Relaxed point defects in Cd3BeTe4 (I-42m)

Each is one defect in a periodic cell, named by the atoms that it adds and removes. Nearby atoms may have rearranged, and its site needn't be the most stable one. Unless it was free, the lattice is the bulk crystal's, which may come from another functional.

One interstitial Be atom (Be17Cd48Te64, charge +2), relaxed in r2SCAN:
129
Lattice="0 -12.6765 -12.5698 -12.6765 0 -12.5698 12.6765 0 -12.5698" pbc="T T T"
Cd -0.016 -12.657 -37.671
Cd -0.001 -9.501 -34.545
Te 1.428 -11.246 -32.845
Be 0.013 -12.671 -31.411
Cd -3.163 -9.515 -31.426
Cd 3.162 -9.519 -31.372
Te -1.438 -11.253 -29.963
Te 4.924 -11.259 -29.961
Te 1.429 -7.718 -29.976
Cd -9.506 -12.675 -28.265
Cd -6.339 -9.542 -28.271
Cd 0.095 -9.55 -28.342
Cd 6.344 -9.505 -28.26
Cd 9.515 -12.662 -28.25
Te -4.596 -10.934 -26.558
Te 8.086 -10.926 -26.56
Te 4.607 -8.083 -26.555
Te 1.785 -4.556 -26.604
Te 1.73 -10.934 -26.539
Te -1.779 -7.964 -26.496
Cd 6.365 -12.661 -25.101
Be -3.176 -9.553 -25.135
Be 3.196 -9.514 -25.138
Be -3.166 -6.342 -25.092
Cd 0.229 -6.326 -25.097
Cd 6.353 -6.339 -25.106
Te -8.077 -10.928 -23.706
Te -1.756 -10.918 -23.688
Te 4.598 -10.937 -23.693
Te 10.926 -10.914 -23.682
Te 8.093 -8.089 -23.69
Te -4.559 -7.98 -23.742
Te -1.779 -4.696 -23.74
Te 4.599 -4.583 -23.696
Te 1.743 -1.75 -23.706
Te 1.797 -8.125 -23.644
Cd 3.169 -12.675 -21.987
Cd 9.509 -12.661 -21.99
Cd 0.003 -9.538 -21.976
Cd 6.346 -9.507 -21.99
Cd 3.22 -6.331 -21.978
Cd 9.508 -6.337 -21.992
Cd 6.341 -3.172 -21.977
Cd 3.17 0.001 -21.979
Cd -6.472 -9.577 -21.852
Cd 0.135 -3.101 -21.855
Cd -3.171 -6.339 -21.788
Te -4.889 -11.254 -20.266
Te 1.433 -11.256 -20.276
Te 7.764 -11.256 -20.286
Te 4.921 -7.776 -20.274
Te 11.246 -7.758 -20.28
Te -7.799 -7.726 -20.251
Te 1.462 -4.949 -20.25
Te 7.77 -4.915 -20.28
Te -1.446 -1.424 -20.267
Te 4.912 -1.43 -20.274
Te -1.399 -7.808 -20.243
Te -4.939 -4.867 -20.241
Be 6.348 -6.345 -18.871
Cd -3.175 -9.513 -18.771
Cd 3.171 -9.509 -18.823
Be -6.338 -6.331 -18.825
Be 0.002 -6.347 -18.825
Cd -9.508 -3.166 -18.821
Cd -3.161 -3.164 -18.772
Cd 3.18 -3.158 -18.801
Be 6.329 -0.007 -18.84
Te -1.412 -11.27 -17.392
Te 4.916 -11.267 -17.41
Te 1.414 -7.774 -17.399
Te 7.738 -7.797 -17.427
Te -4.923 -7.748 -17.391
Te 4.913 -4.959 -17.405
Te -7.75 -4.904 -17.4
Te -1.413 -4.929 -17.392
Te 11.282 -4.878 -17.428
Te -4.924 -1.407 -17.393
Te 1.418 -1.419 -17.39
Te 7.779 -1.424 -17.39
Cd 9.507 -6.334 -15.872
Cd 6.246 -3.127 -15.768
Cd -0.005 -9.514 -15.682
Cd -9.461 -6.342 -15.695
Cd -3.169 -6.337 -15.679
Cd 3.123 -6.332 -15.696
Cd -6.333 -3.161 -15.684
Cd -0.006 -3.17 -15.69
Cd -3.176 -0.013 -15.682
Cd 3.17 0.001 -15.687
Te 1.735 -10.949 -13.987
Te -1.739 -8.08 -13.99
Te 4.554 -8.119 -14.036
Te -4.599 -4.595 -13.991
Te 1.732 -4.592 -13.985
Te -8.072 -1.727 -13.988
Te -1.748 -1.748 -13.991
Te 4.611 -1.741 -13.969
Te 10.936 -1.741 -13.986
Te 8.119 -4.711 -13.924
Be -3.165 -9.5 -12.567
Be 3.144 -9.516 -12.566
Be -9.478 -3.161 -12.565
Be -3.17 -3.177 -12.567
Be 3.145 -3.161 -12.568
Be 9.516 -3.122 -12.563
Cd -0.012 -6.337 -12.537
Cd 6.11 -6.348 -12.528
Cd -6.319 -0.018 -12.534
Cd -0.024 -0.014 -12.534
Te 1.742 -8.093 -11.126
Te -1.752 -4.587 -11.12
Te 4.543 -4.549 -11.073
Te -4.585 -1.762 -11.115
Te 8.099 -1.757 -11.115
Te 1.743 -1.738 -11.124
Cd 3.118 -6.344 -9.408
Cd -0.007 -3.167 -9.42
Cd 6.336 -3.135 -9.405
Cd -3.168 -0.012 -9.424
Te 1.419 -4.898 -7.705
Te -1.426 -1.418 -7.717
Te 4.905 -1.419 -7.706
Be -0.006 -6.33 -6.302
Cd -3.172 -3.161 -6.287
Be -0.001 0.001 -6.285
Be 6.341 -0.001 -6.286
Te 1.424 -1.408 -4.839
Cd 0.002 -3.13 -3.13

Te in place of one Cd atom (Be16Cd47Te65, charge +2), relaxed in r2SCAN:
128
Lattice="0 -12.6765 -12.5698 -12.6765 0 -12.5698 12.6765 0 -12.5698" pbc="T T T"
Te 1.431 -11.248 -32.846
Cd -3.17 -9.507 -31.376
Te -1.417 -11.261 -29.984
Te 4.919 -11.261 -29.996
Te 1.417 -7.761 -29.996
Cd 3.165 -12.667 -28.281
Cd -6.329 -9.515 -28.271
Cd 0.007 -9.509 -28.281
Cd -3.164 -6.348 -28.271
Te -4.592 -10.936 -26.579
Te 1.741 -10.934 -26.576
Te 8.048 -10.941 -26.601
Te -1.741 -8.085 -26.579
Te 4.6 -8.078 -26.569
Te 1.742 -4.625 -26.597
Be -3.165 -9.512 -25.155
Be 3.165 -9.513 -25.155
Be -9.439 -9.442 -25.058
Cd -0.001 -6.363 -25.126
Cd -6.339 -6.339 -25.111
Be -3.237 -3.238 -25.061
Te -8.054 -10.921 -23.695
Te -1.751 -10.925 -23.709
Te 4.584 -10.928 -23.71
Te 10.856 -10.862 -23.655
Te -4.586 -8.09 -23.715
Te 1.75 -8.094 -23.708
Te 8.115 -8.122 -23.708
Te -1.757 -4.622 -23.696
Te 4.562 -4.562 -23.704
Te 1.82 -1.822 -23.65
Cd -3.165 -12.669 -22.001
Cd -6.315 -9.488 -21.979
Cd -0.007 -9.51 -22
Cd 6.319 -9.511 -22.008
Cd -3.19 -6.361 -21.981
Cd 3.164 -6.352 -22.01
Cd -9.489 -6.315 -21.982
Cd -6.364 -3.188 -21.98
Cd -9.441 -12.601 -21.941
Cd -12.601 -9.444 -21.94
Cd -0.078 -3.234 -21.937
Cd -3.242 -0.079 -21.941
Te 1.429 -11.251 -20.303
Te -4.906 -11.249 -20.293
Te 7.759 -11.233 -20.289
Te -7.766 -7.766 -20.292
Te -1.429 -7.77 -20.293
Te 4.913 -7.762 -20.299
Te 11.233 -7.763 -20.292
Te -4.912 -4.909 -20.292
Te 1.442 -4.914 -20.288
Te 7.762 -4.918 -20.304
Te -1.434 -1.43 -20.276
Te 4.915 -1.444 -20.291
Be -6.338 -12.669 -18.875
Cd 3.165 -9.513 -18.858
Be -6.338 -6.339 -18.876
Be -0.009 -6.341 -18.873
Be 6.339 -6.34 -18.867
Be -0.001 -0.001 -18.852
Cd -9.492 -9.495 -18.829
Cd -3.176 -9.501 -18.847
Cd -9.499 -3.177 -18.848
Cd -3.185 -3.184 -18.824
Cd 3.169 -3.169 -18.806
Te -1.416 -11.26 -17.433
Te 4.929 -11.245 -17.431
Te -4.921 -7.756 -17.43
Te 7.751 -7.753 -17.406
Te 1.433 -7.749 -17.431
Te -7.755 -4.922 -17.43
Te -1.416 -4.92 -17.424
Te 4.924 -4.927 -17.408
Te 11.245 -4.931 -17.433
Te -4.919 -1.417 -17.423
Te 1.414 -1.418 -17.414
Te 7.748 -1.434 -17.433
Cd -3.223 -12.627 -15.771
Cd -0.052 -9.454 -15.768
Cd -12.625 -3.224 -15.771
Cd -9.452 -0.052 -15.764
Cd -6.356 -9.49 -15.74
Cd -9.489 -6.357 -15.738
Cd -3.188 -6.321 -15.736
Cd 3.163 -6.328 -15.7
Cd -6.322 -3.187 -15.737
Cd -0.009 -3.167 -15.71
Cd 6.327 -3.163 -15.705
Cd -3.168 -0.008 -15.708
Te 1.875 -10.802 -14.077
Te 10.801 -1.876 -14.079
Te -1.742 -8.052 -14.026
Te 4.592 -8.085 -14.011
Te -4.6 -4.601 -13.998
Te 1.739 -4.593 -14.009
Te 8.082 -4.593 -14.012
Te -8.049 -1.742 -14.024
Te -1.743 -1.744 -14.007
Te 4.589 -1.742 -14.014
Be -3.213 -9.471 -12.697
Be -9.465 -3.211 -12.69
Cd -6.338 -6.34 -12.586
Cd 0.001 -6.315 -12.554
Be -3.164 -3.167 -12.585
Be 3.165 -3.167 -12.587
Cd -6.311 0.001 -12.553
Cd -0.001 -0.001 -12.552
Cd 6.31 -0.004 -12.56
Te 1.757 -8.057 -11.126
Te -1.749 -4.585 -11.138
Te 4.585 -4.588 -11.146
Te -4.581 -1.752 -11.137
Te 1.752 -1.753 -11.141
Te 8.053 -1.759 -11.129
Cd -3.168 -6.326 -9.445
Cd -6.321 -3.167 -9.439
Cd 0.009 -3.167 -9.431
Cd 3.167 -0.009 -9.435
Te 1.428 -4.907 -7.723
Te -1.425 -1.428 -7.731
Te 4.906 -1.428 -7.724
Be 0.01 -6.34 -6.305
Cd -3.166 -3.168 -6.292
Be 0.003 0 -6.32
Be 6.337 -0.011 -6.303
Te 1.419 -1.419 -4.861
Te 0 -0.001 -0.038

One interstitial Cd atom (Be16Cd49Te64, charge +2), relaxed in r2SCAN:
129
Lattice="0 -12.6765 -12.5698 -12.6765 0 -12.5698 12.6765 0 -12.5698" pbc="T T T"
Cd 3.167 -12.672 -34.553
Cd -0.001 -9.502 -34.558
Te 1.425 -11.243 -32.855
Be 0.002 -12.675 -31.432
Cd 3.167 -9.512 -31.395
Te -1.443 -11.267 -30.003
Te 4.921 -11.256 -29.98
Te 1.457 -7.703 -30.006
Cd 0.204 -9.636 -28.465
Cd -9.508 -12.674 -28.275
Cd 3.165 -12.672 -28.276
Cd -6.347 -9.54 -28.285
Cd 6.336 -9.503 -28.274
Te -1.658 -8.161 -26.653
Te -4.605 -10.949 -26.574
Te 8.08 -10.924 -26.571
Te 4.604 -8.078 -26.561
Te 1.766 -4.561 -26.606
Te 1.738 -10.944 -26.547
Cd 6.346 -12.651 -25.121
Cd 12.666 -12.652 -25.11
Be -3.169 -9.587 -25.149
Be 3.189 -9.507 -25.148
Cd -3.164 -6.344 -25.14
Cd 0.174 -6.332 -25.115
Cd 6.351 -6.337 -25.114
Te -8.094 -10.937 -23.717
Te -1.75 -10.937 -23.69
Te 4.588 -10.93 -23.699
Te 10.924 -10.913 -23.697
Te 1.779 -8.12 -23.662
Te 8.09 -8.089 -23.7
Te 4.595 -4.586 -23.708
Te 1.757 -1.737 -23.717
Te -4.666 -8.164 -23.625
Te -1.679 -4.51 -23.624
Cd 9.505 -12.656 -22.004
Cd 0.003 -9.536 -21.979
Cd 6.345 -9.512 -22.002
Cd 3.213 -6.336 -21.996
Cd 6.334 -3.17 -21.986
Cd -6.546 -9.634 -21.804
Cd -3.174 -6.337 -21.839
Cd 0.205 -3.036 -21.806
Te -4.894 -11.256 -20.27
Te 1.431 -11.258 -20.283
Te 7.763 -11.251 -20.293
Te -1.406 -7.796 -20.263
Te 4.918 -7.784 -20.293
Te 11.251 -7.756 -20.292
Te -7.809 -7.715 -20.259
Te 1.467 -4.954 -20.257
Te -4.939 -4.873 -20.263
Te 7.764 -4.917 -20.292
Te -1.452 -1.414 -20.273
Te 4.908 -1.428 -20.284
Be 6.34 -12.675 -18.864
Cd 9.509 -9.502 -18.869
Be 6.34 -6.347 -18.889
Cd -3.176 -9.502 -18.788
Cd 3.167 -9.508 -18.835
Be -6.34 -6.326 -18.835
Be -0.002 -6.346 -18.836
Cd -9.507 -3.165 -18.831
Cd -3.165 -3.171 -18.793
Cd 3.167 -3.155 -18.822
Te -1.415 -11.262 -17.409
Te 4.913 -11.265 -17.421
Te 1.408 -7.776 -17.41
Te 7.731 -7.79 -17.436
Te -4.927 -7.745 -17.403
Te 4.883 -4.965 -17.441
Te -7.748 -4.896 -17.407
Te -1.416 -4.928 -17.405
Te 11.28 -4.886 -17.434
Te -4.923 -1.411 -17.411
Te 1.411 -1.418 -17.41
Te 7.777 -1.407 -17.429
Cd 9.507 -6.341 -15.857
Cd 6.14 -3.042 -15.887
Cd -3.169 -12.656 -15.695
Cd -0.01 -9.513 -15.696
Cd -9.46 -6.329 -15.695
Cd -3.172 -6.336 -15.69
Cd 3.122 -6.339 -15.702
Cd -6.329 -3.156 -15.694
Cd -0.004 -3.17 -15.704
Cd -3.171 -0.015 -15.698
Te 7.995 -4.526 -14.078
Te 1.736 -10.939 -14.003
Te -1.745 -8.08 -14.001
Te 4.565 -8.109 -14.037
Te -4.6 -4.595 -13.999
Te 1.731 -4.595 -13.995
Te -8.078 -1.734 -14.003
Te -1.748 -1.75 -14.001
Te 4.589 -1.729 -13.986
Te 10.939 -1.728 -14.002
Be -3.17 -9.499 -12.577
Be 3.145 -9.51 -12.576
Be -9.485 -3.164 -12.575
Be -3.173 -3.177 -12.576
Be 3.144 -3.166 -12.582
Be 9.502 -3.094 -12.581
Cd -0.016 -6.338 -12.549
Cd 6.159 -6.344 -12.54
Cd -6.33 -0.023 -12.54
Cd -0.022 -0.022 -12.543
Te 1.74 -8.089 -11.14
Te -1.753 -4.587 -11.132
Te 4.553 -4.553 -11.093
Te -4.589 -1.762 -11.126
Te 1.745 -1.744 -11.132
Te 8.08 -1.736 -11.131
Cd -3.169 -6.338 -9.434
Cd 3.116 -6.333 -9.429
Cd -0.011 -3.161 -9.432
Cd 6.331 -3.134 -9.413
Cd -3.177 -0.019 -9.426
Cd 3.166 0.001 -9.426
Te 1.416 -4.888 -7.721
Te -1.428 -1.423 -7.722
Te 4.905 -1.417 -7.714
Be -0.003 -6.326 -6.317
Cd -3.174 -3.171 -6.296
Be -6.344 0.001 -6.291
Be -0.004 0 -6.293
Te 1.423 -1.409 -4.85
Cd 0.002 -3.132 -3.147

Te in place of one Be atom (Be15Cd48Te65, charge +2), relaxed in r2SCAN:
128
Lattice="0 -12.6765 -12.5698 -12.6765 0 -12.5698 12.6765 0 -12.5698" pbc="T T T"
Te 1.694 -10.976 -33.148
Te 0.008 -12.665 -31.42
Te 4.94 -11.249 -29.99
Te 1.437 -7.74 -29.993
Te -1.649 -11.024 -29.692
Cd 3.326 -12.579 -28.138
Cd 0.118 -9.351 -28.135
Te 8.08 -10.935 -26.59
Te 4.601 -8.078 -26.572
Te 1.745 -4.596 -26.591
Te -4.633 -10.903 -26.541
Te 1.752 -10.936 -26.526
Te -1.765 -8.045 -26.541
Cd 0.007 -12.671 -25.056
Cd 6.341 -12.645 -25.121
Be -3.165 -9.508 -25.126
Be 3.19 -9.492 -25.124
Cd -6.339 -6.337 -25.121
Cd 0.034 -6.336 -25.123
Cd 6.339 -6.337 -25.123
Te 10.925 -10.921 -23.757
Te 1.756 -1.748 -23.758
Te -8.049 -10.895 -23.746
Te -1.752 -10.92 -23.687
Te 4.593 -10.924 -23.69
Te -4.588 -8.086 -23.707
Te 1.754 -8.088 -23.694
Te 8.089 -8.087 -23.712
Te -1.774 -4.622 -23.744
Te 4.589 -4.587 -23.712
Cd 9.366 -12.577 -22.137
Cd 0.095 -3.303 -22.138
Cd 3.167 -12.667 -21.985
Cd -6.311 -9.515 -21.993
Cd 0.007 -9.506 -21.984
Cd 6.326 -9.478 -22.005
Cd -3.16 -6.36 -21.999
Cd 3.195 -6.35 -22.011
Cd 9.476 -6.322 -22.008
Cd 6.349 -3.195 -22.007
Te -1.685 -1.679 -20.578
Te -4.907 -11.252 -20.288
Te 1.427 -11.247 -20.288
Te 7.757 -11.231 -20.289
Te -1.428 -7.764 -20.289
Te 4.909 -7.762 -20.284
Te -7.727 -7.73 -20.332
Te 11.242 -7.747 -20.291
Te -4.947 -4.943 -20.338
Te 1.437 -4.92 -20.296
Te 7.765 -4.907 -20.282
Te 4.923 -1.436 -20.292
Be 0.002 -12.675 -18.867
Be 6.327 -12.669 -18.866
Cd 9.399 -9.384 -18.912
Be -6.336 -6.337 -18.867
Be -0.002 -6.349 -18.87
Be 6.338 -6.336 -18.872
Cd 3.28 -3.28 -18.917
Cd -3.165 -9.509 -18.83
Cd 3.163 -9.507 -18.845
Cd -9.373 -9.383 -18.761
Cd -3.298 -3.287 -18.776
Cd -9.505 -3.16 -18.83
Te -1.417 -11.258 -17.427
Te 4.92 -11.256 -17.426
Te -4.92 -7.755 -17.431
Te 1.414 -7.753 -17.426
Te 7.727 -7.72 -17.382
Te -7.753 -4.919 -17.431
Te -1.436 -4.932 -17.429
Te 4.95 -4.949 -17.385
Te 11.265 -4.917 -17.423
Te -4.935 -1.429 -17.424
Te 7.761 -1.417 -17.424
Te 1.646 -1.657 -17.119
Cd -3.164 -12.668 -15.723
Cd -6.319 -9.477 -15.699
Cd -0.009 -9.505 -15.726
Cd 6.311 -9.511 -15.715
Cd 3.158 -6.36 -15.715
Cd -9.475 -6.319 -15.698
Cd -3.199 -6.348 -15.703
Cd 9.521 -6.31 -15.711
Cd -6.353 -3.195 -15.701
Cd 6.367 -3.162 -15.716
Cd -0.121 -3.33 -15.561
Cd -3.325 -0.111 -15.561
Te 1.742 -10.928 -14.03
Te -1.744 -8.073 -14.024
Te 4.598 -8.073 -14.007
Te -4.599 -4.596 -14
Te 1.767 -4.631 -13.97
Te 8.079 -4.599 -14.003
Te 4.639 -1.774 -13.967
Te -8.076 -1.737 -14.023
Te 10.936 -1.741 -14.025
Te -1.744 -1.74 -13.947
Cd 0.002 -12.673 -12.615
Be -3.184 -9.489 -12.611
Be 3.165 -9.508 -12.609
Cd -0.032 -6.339 -12.551
Be -9.489 -3.181 -12.611
Be 3.168 -3.169 -12.555
Be 9.513 -3.165 -12.608
Cd -6.338 -0.03 -12.552
Be -3.187 -3.185 -12.55
Te 1.777 -8.051 -11.174
Te 8.055 -1.777 -11.172
Te -1.751 -4.588 -11.119
Te 4.588 -4.591 -11.133
Te -4.59 -1.75 -11.119
Te 1.758 -1.753 -11.116
Cd -0.099 -9.362 -9.566
Cd -9.365 -0.089 -9.566
Cd 3.159 -6.317 -9.423
Cd -0.004 -3.164 -9.415
Cd 6.309 -3.156 -9.427
Cd -3.164 -0.004 -9.417
Te 1.43 -4.905 -7.717
Te -1.426 -1.426 -7.718
Te 4.913 -1.418 -7.718
Be 0.007 -6.318 -6.296
Cd -3.161 -3.165 -6.274
Be -6.319 -0.002 -6.297
Te 1.421 -1.415 -4.857
Cd 0.01 -3.162 -3.153
Cd 3.167 -0.002 -3.154

One Be vacancy (Be15Cd48Te64, charge -2), relaxed in r2SCAN:
127
Lattice="0 -12.6765 -12.5698 -12.6765 0 -12.5698 12.6765 0 -12.5698" pbc="T T T"
Cd 0 -12.67 -37.624
Te 1.408 -11.264 -32.822
Be -6.312 -12.671 -31.436
Cd -3.112 -9.548 -31.294
Te -1.369 -11.295 -30.034
Te 4.903 -11.27 -29.988
Te 1.413 -7.776 -29.989
Cd -9.5 -12.666 -28.275
Cd -3.11 -12.578 -28.324
Cd -0.088 -9.555 -28.321
Cd -6.317 -9.501 -28.286
Cd 6.322 -9.53 -28.301
Cd -3.169 -6.351 -28.282
Cd 3.148 -6.355 -28.298
Te -4.598 -10.928 -26.566
Te 1.754 -10.929 -26.614
Te 8.083 -10.929 -26.576
Te -1.743 -8.073 -26.564
Te 4.6 -8.078 -26.58
Te 1.747 -4.594 -26.577
Cd 0.007 -12.672 -25.191
Be 3.159 -9.52 -25.168
Cd -6.335 -12.67 -25.124
Be -3.174 -9.499 -25.143
Cd -6.336 -6.337 -25.121
Cd -0.002 -6.336 -25.122
Cd 6.34 -6.336 -25.121
Te -8.079 -10.918 -23.722
Te -1.742 -10.931 -23.712
Te 4.591 -10.92 -23.704
Te 10.925 -10.912 -23.665
Te -4.588 -8.084 -23.691
Te 1.757 -8.088 -23.705
Te 8.093 -8.088 -23.703
Te -1.751 -4.591 -23.719
Te 4.588 -4.584 -23.702
Te 1.758 -1.751 -23.668
Cd -3.172 -12.669 -22.003
Cd -9.554 -12.578 -21.955
Cd -12.576 -9.543 -21.956
Cd -6.353 -9.504 -21.994
Cd -0.005 -9.501 -22.001
Cd 6.361 -9.53 -21.975
Cd -9.502 -6.353 -21.993
Cd 9.534 -6.356 -21.977
Cd -3.169 -6.319 -21.998
Cd 3.142 -6.313 -21.978
Cd -6.319 -3.165 -21.995
Cd -0.091 -3.114 -21.952
Cd 6.316 -3.138 -21.975
Cd -3.118 -0.082 -21.953
Te 7.796 -11.251 -20.285
Te -4.909 -11.244 -20.292
Te 1.434 -11.243 -20.293
Te -7.757 -7.76 -20.282
Te -1.43 -7.763 -20.292
Te 4.912 -7.76 -20.304
Te 11.264 -7.783 -20.289
Te -4.916 -4.915 -20.287
Te 1.418 -4.881 -20.289
Te 7.767 -4.907 -20.304
Te 4.885 -1.413 -20.288
Te -1.404 -1.398 -20.248
Be 0.004 -12.675 -18.867
Cd -9.543 -9.549 -18.934
Be -12.67 -6.356 -18.865
Be -6.335 -6.337 -18.864
Be 0.002 -6.314 -18.868
Be 6.341 -6.335 -18.869
Cd -3.129 -3.124 -18.946
Be 6.32 0.001 -18.866
Cd -3.176 -9.498 -18.843
Cd 3.18 -9.495 -18.83
Cd -9.494 -3.174 -18.842
Cd 9.503 -3.176 -18.831
Cd 3.119 -3.118 -18.728
Te 1.382 -1.371 -17.463
Te -1.419 -11.254 -17.42
Te 4.925 -11.253 -17.419
Te -4.917 -7.751 -17.409
Te 1.423 -7.751 -17.419
Te 7.758 -7.749 -17.431
Te -7.75 -4.919 -17.409
Te -1.405 -4.892 -17.425
Te 4.924 -4.92 -17.434
Te 11.26 -4.92 -17.42
Te -4.893 -1.402 -17.421
Te 7.758 -1.421 -17.42
Cd 0.094 -3.111 -15.758
Cd 0.008 -9.499 -15.708
Cd -3.139 -6.31 -15.731
Cd 3.174 -6.316 -15.714
Cd 6.327 -3.175 -15.716
Cd 12.672 -3.17 -15.707
Cd -6.313 -3.138 -15.731
Cd 3.125 -0.098 -15.749
Cd 9.504 -0.005 -15.706
Te 1.738 -10.936 -14
Te -1.743 -8.076 -14.009
Te 4.608 -8.069 -14.026
Te -4.594 -4.593 -14.008
Te 1.748 -4.596 -13.997
Te 8.077 -4.602 -14.018
Te -8.079 -1.744 -14.007
Te -1.743 -1.742 -14.042
Te 4.609 -1.748 -13.993
Te 10.943 -1.733 -13.999
Be -3.152 -9.518 -12.565
Be 3.184 -9.495 -12.594
Cd 0.007 -6.333 -12.557
Be -9.52 -3.153 -12.564
Be -3.152 -3.153 -12.597
Be 3.181 -3.177 -12.572
Be 9.503 -3.175 -12.588
Cd 6.342 -0.002 -12.551
Te 1.762 -8.076 -11.155
Te -1.752 -4.586 -11.135
Te 4.596 -4.591 -11.119
Te -4.586 -1.754 -11.136
Te 8.089 -1.751 -11.149
Te 1.748 -1.745 -11.143
Cd 0.009 -3.171 -9.431
Cd 3.175 -0.004 -9.433
Te 1.435 -4.907 -7.721
Te -1.428 -1.428 -7.723
Te 4.916 -1.426 -7.722
Te 1.424 -1.419 -4.85

One Cd vacancy (Be16Cd47Te64, charge -2), relaxed in r2SCAN:
127
Lattice="0 -12.6765 -12.5698 -12.6765 0 -12.5698 12.6765 0 -12.5698" pbc="T T T"
Te 1.419 -11.258 -32.92
Cd 3.142 -9.536 -31.451
Te -1.419 -11.259 -30.007
Te 4.916 -11.251 -29.998
Te 1.426 -7.763 -29.997
Cd -3.173 -12.67 -28.292
Cd -0.008 -9.506 -28.293
Cd 6.35 -9.521 -28.268
Cd 3.155 -6.329 -28.267
Te -4.604 -10.942 -26.579
Te 1.739 -10.938 -26.581
Te 8.093 -10.933 -26.573
Te -1.74 -8.08 -26.577
Te 4.596 -8.082 -26.575
Te 1.74 -4.592 -26.573
Be -3.173 -9.511 -25.155
Be 3.17 -9.509 -25.145
Be 9.536 -9.529 -25.083
Cd -0.004 -6.309 -25.119
Cd 6.339 -6.338 -25.097
Be 3.142 -3.151 -25.083
Te 11.021 -11.014 -23.888
Te 1.659 -1.661 -23.892
Te -8.106 -10.926 -23.705
Te -1.751 -10.929 -23.698
Te 4.592 -10.931 -23.702
Te -4.59 -8.096 -23.702
Te 1.746 -8.089 -23.702
Te 8.083 -8.078 -23.691
Te -1.759 -4.584 -23.7
Te 4.596 -4.599 -23.691
Cd 9.59 -12.569 -22.106
Cd 12.574 -9.58 -22.103
Cd 0.098 -3.09 -22.113
Cd 3.089 -0.108 -22.106
Cd 3.17 -12.669 -21.985
Cd -6.357 -9.526 -22.006
Cd 0.005 -9.506 -21.983
Cd 6.35 -9.509 -21.985
Cd -3.162 -6.333 -22.003
Cd 3.165 -6.33 -21.984
Cd 9.51 -6.343 -21.985
Cd 6.328 -3.168 -21.985
Te 7.779 -11.272 -20.312
Te -4.905 -11.243 -20.281
Te 1.428 -11.248 -20.274
Te -7.769 -7.767 -20.291
Te -1.435 -7.773 -20.281
Te 4.905 -7.773 -20.283
Te 11.271 -7.774 -20.309
Te -4.912 -4.91 -20.289
Te 1.402 -4.895 -20.316
Te 7.774 -4.901 -20.282
Te -1.419 -1.421 -20.35
Te 4.899 -1.406 -20.31
Be 6.339 -12.671 -18.866
Cd 9.507 -9.507 -18.875
Be -6.34 -6.34 -18.864
Be 0.006 -6.335 -18.869
Be 6.34 -6.338 -18.867
Cd 3.168 -3.171 -18.876
Cd -3.144 -3.141 -18.882
Be 0.001 -0.001 -18.91
Cd -3.144 -9.535 -18.79
Cd 3.171 -9.508 -18.799
Cd 9.507 -3.169 -18.792
Cd -9.537 -3.141 -18.79
Te -1.408 -11.268 -17.361
Te 4.909 -11.284 -17.399
Te -4.92 -7.758 -17.418
Te 1.397 -7.764 -17.403
Te 7.766 -7.762 -17.428
Te -7.76 -4.92 -17.418
Te -1.426 -4.914 -17.431
Te 4.916 -4.911 -17.43
Te 11.284 -4.906 -17.394
Te -4.916 -1.427 -17.429
Te 1.419 -1.419 -17.436
Te 7.771 -1.391 -17.393
Cd 6.331 -9.511 -15.726
Cd -3.158 -6.346 -15.7
Cd 3.166 -6.341 -15.724
Cd 9.512 -6.33 -15.721
Cd -6.355 -3.154 -15.7
Cd 0.005 -3.17 -15.724
Cd 6.346 -3.163 -15.723
Cd 3.172 -0.006 -15.722
Cd 3.086 -12.573 -15.6
Cd 0.103 -9.579 -15.606
Cd 12.574 -3.089 -15.591
Cd 9.589 -0.098 -15.592
Te -1.743 -8.087 -14.01
Te 4.608 -8.067 -14.026
Te -4.598 -4.594 -14.009
Te 1.737 -4.598 -14.009
Te 8.07 -4.606 -14.022
Te -8.099 -1.743 -14.008
Te -1.74 -1.739 -14.012
Te 4.601 -1.735 -14.007
Te 1.659 -11.009 -13.825
Te 11.017 -1.658 -13.812
Be 3.15 -9.524 -12.648
Cd 0 -6.373 -12.553
Cd 6.339 -6.337 -12.578
Be -3.171 -3.17 -12.578
Be 3.171 -3.169 -12.585
Be 9.527 -3.151 -12.639
Cd -6.381 -0.003 -12.553
Cd -0.001 0 -12.551
Cd 6.377 0 -12.549
Te 1.755 -8.098 -11.134
Te -1.746 -4.589 -11.134
Te 4.587 -4.584 -11.132
Te 8.102 -1.754 -11.128
Te -4.593 -1.748 -11.135
Te 1.75 -1.75 -11.129
Cd 3.155 -6.347 -9.437
Cd -0.008 -3.17 -9.413
Cd 6.349 -3.153 -9.434
Cd -3.175 -0.008 -9.416
Te 1.433 -4.903 -7.711
Te -1.432 -1.429 -7.706
Te 4.902 -1.433 -7.711
Be -0.005 -6.337 -6.293
Be -6.337 -0.007 -6.294
Be -0.002 -0.001 -6.254
Te 1.404 -1.41 -4.79
